Relaxed crystal structures

SrIr5Ge3 (P4/nmm), relaxed in r2SCAN:
{"group": "P4/nmm", "origin": 2, "cell": {"a": 4.088, "c": 17.871}, "sites": [["Sr", "2c", 0.25, 0.25, 0.2467], ["Ir", "2c", 0.25, 0.25, 0.4997], ["Ir", "4f", 0.75, 0.25, 0.0899], ["Ir", "4f", 0.75, 0.25, 0.3982], ["Ge", "2c", 0.25, 0.25, 0.0066], ["Ge", "2c", 0.25, 0.25, 0.6799], ["Ge", "2c", 0.25, 0.25, 0.8288]]}

SrIr5Ge3 (Cmcm), relaxed in r2SCAN:
{"group": "Cmcm", "cell": {"a": 4.004, "b": 12.79, "c": 12.35}, "sites": [["Sr", "4c", 0, 0.1598, 0.25], ["Ir", "4a", 0, 0, 0], ["Ir", "8f", 0, 0.4434, 0.1458], ["Ir", "8f", 0, 0.7992, 0.0666], ["Ge", "8f", 0, 0.6153, 0.0478], ["Ge", "4c", 0, 0.8733, 0.25]]}

SrIr5Ge3 (Pnma), relaxed in r2SCAN:
{"group": "Pnma", "cell": {"a": 19.335, "b": 4.053, "c": 7.58}, "sites": [["Sr", "4c", 0.1395, 0.25, 0.8777], ["Ir", "4c", 0.2963, 0.25, 0.6771], ["Ir", "4c", 0.491, 0.25, 0.3768], ["Ir", "4c", 0.0035, 0.25, 0.6224], ["Ir", "4c", 0.1111, 0.25, 0.3652], ["Ir", "4c", 0.2958, 0.25, 0.0627], ["Ge", "4c", 0.4188, 0.25, 0.1086], ["Ge", "4c", 0.2378, 0.25, 0.3689], ["Ge", "4c", 0.4222, 0.25, 0.6434]]}

SrIr5Ge3 (Pnma), relaxed in r2SCAN:
{"group": "Pnma", "cell": {"a": 12.984, "b": 4.054, "c": 11.253}, "sites": [["Sr", "4c", 0.2046, 0.25, 0.4186], ["Ir", "4c", 0.4327, 0.25, 0.5363], ["Ir", "4c", 0.1754, 0.25, 0.7232], ["Ir", "4c", 0.9893, 0.25, 0.593], ["Ir", "4c", 0.2043, 0.25, 0.1204], ["Ir", "4c", 0.4897, 0.25, 0.29], ["Ge", "4c", 0.3848, 0.75, 0.4226], ["Ge", "4c", 0.1062, 0.75, 0.602], ["Ge", "4c", 0.1313, 0.75, 0.2346]]}

SrIr5Ge3 (P63/m), relaxed in r2SCAN:
{"group": "P6_3/m", "cell": {"a": 15.921, "c": 4.035}, "sites": [["Sr", "6h", 0.2952, 0.3942, 0.25], ["Ir", "6h", 0.4298, 0.6538, 0.25], ["Ir", "6h", 0.5347, 0.4616, 0.25], ["Ir", "6h", 0.0512, 0.2673, 0.25], ["Ir", "6h", 0.4117, 0.2614, 0.25], ["Ir", "6h", 0.1005, 0.1214, 0.25], ["Ge", "6h", 0.3188, 0.5553, 0.75], ["Ge", "6h", 0.4292, 0.3682, 0.75], ["Ge", "6h", 0.1347, 0.2499, 0.75]]}

SrRh5Ge3 (P63/m), no spin, relaxed in r2SCAN:
{"group": "P6_3/m", "cell": {"a": 15.928, "c": 3.995}, "sites": [["Sr", "6h", 0.2923, 0.3931, 0.25], ["Rh", "6h", 0.4289, 0.6529, 0.25], ["Rh", "6h", 0.5357, 0.4619, 0.25], ["Rh", "6h", 0.046, 0.2672, 0.25], ["Rh", "6h", 0.4116, 0.2623, 0.25], ["Rh", "6h", 0.0985, 0.1268, 0.25], ["Ge", "6h", 0.3185, 0.5581, 0.75], ["Ge", "6h", 0.4329, 0.3691, 0.75], ["Ge", "6h", 0.1258, 0.2446, 0.75]]}

SrRh5Ge3 (Pnma), no spin, relaxed in r2SCAN:
{"group": "Pnma", "cell": {"a": 12.9, "b": 4.018, "c": 11.351}, "sites": [["Sr", "4c", 0.2038, 0.25, 0.4145], ["Rh", "4c", 0.4296, 0.25, 0.5286], ["Rh", "4c", 0.1767, 0.25, 0.7188], ["Rh", "4c", 0.9882, 0.25, 0.5923], ["Rh", "4c", 0.2035, 0.25, 0.1142], ["Rh", "4c", 0.4935, 0.25, 0.2873], ["Ge", "4c", 0.3918, 0.75, 0.4147], ["Ge", "4c", 0.1041, 0.75, 0.6053], ["Ge", "4c", 0.1275, 0.75, 0.2258]]}

SrIr5Ge3 (P21/m), relaxed in r2SCAN:
{"group": "P2_1/m", "cell": {"a": 9.843, "b": 4.056, "c": 7.569, "beta": 100.49}, "sites": [["Sr", "2e", 0.2791, 0.25, 0.1881], ["Ir", "2e", 0.5912, 0.25, 0.4666], ["Ir", "2e", 0.5924, 0.25, 0.0808], ["Ir", "2e", 0.2222, 0.25, 0.6895], ["Ir", "2e", 0.0077, 0.25, 0.3795], ["Ir", "2e", 0.9813, 0.25, 0.8727], ["Ge", "2e", 0.4751, 0.25, 0.7463], ["Ge", "2e", 0.8373, 0.25, 0.5695], ["Ge", "2e", 0.8446, 0.25, 0.1075]]}

SrIr5Ge3 (P21/m), relaxed in r2SCAN:
{"group": "P2_1/m", "cell": {"a": 16.046, "b": 4.034, "c": 18.37, "beta": 96.17}, "sites": [["Sr", "2e", 0.2759, 0.25, 0.2249], ["Sr", "2e", 0.6657, 0.25, 0.0736], ["Sr", "2e", 0.6585, 0.25, 0.4559], ["Sr", "2e", 0.0647, 0.25, 0.712], ["Ir", "2e", 0.247, 0.25, 0.0401], ["Ir", "2e", 0.0998, 0.25, 0.3136], ["Ir", "2e", 0.2507, 0.25, 0.4087], ["Ir", "2e", 0.8476, 0.25, 0.3995], ["Ir", "2e", 0.4957, 0.25, 0.5539], ["Ir", "2e", 0.6473, 0.25, 0.6463], ["Ir", "2e", 0.6492, 0.25, 0.8861], ["Ir", "2e", 0.4954, 0.25, 0.9455], ["Ir", "2e", 0.8636, 0.25, 0.1605], ["Ir", "2e", 0.2647, 0.25, 0.6545], ["Ir", "2e", 0.8886, 0.25, 0.7946], ["Ir", "2e", 0.2564, 0.25, 0.8058], ["Ir", "2e", 0.6339, 0.25, 0.2581], ["Ir", "2e", 0.4785, 0.25, 0.1686], ["Ir", "2e", 0.4811, 0.25, 0.3241], ["Ir", "2e", 0.8794, 0.25, 0.5616], ["Ir", "2e", 0.049, 0.25, 0.534], ["Ir", "2e", 0.0842, 0.25, 0.0797], ["Ir", "2e", 0.0258, 0.25, 0.9076], ["Ir", "2e", 0.8922, 0.25, 0.0134], ["Ge", "2e", 0.4261, 0.75, 0.241], ["Ge", "2e", 0.5846, 0.75, 0.1769], ["Ge", "2e", 0.5821, 0.75, 0.3348], ["Ge", "2e", 0.1963, 0.75, 0.1034], ["Ge", "2e", 0.1978, 0.75, 0.3296], ["Ge", "2e", 0.8213, 0.75, 0.0846], ["Ge", "2e", 0.5958, 0.75, 0.9539], ["Ge", "2e", 0.8039, 0.75, 0.4727], ["Ge", "2e", 0.594, 0.75, 0.5676], ["Ge", "2e", 0.2134, 0.75, 0.7273], ["Ge", "2e", 0.9965, 0.75, 0.5948], ["Ge", "2e", 0.983, 0.75, 0.8096]]}
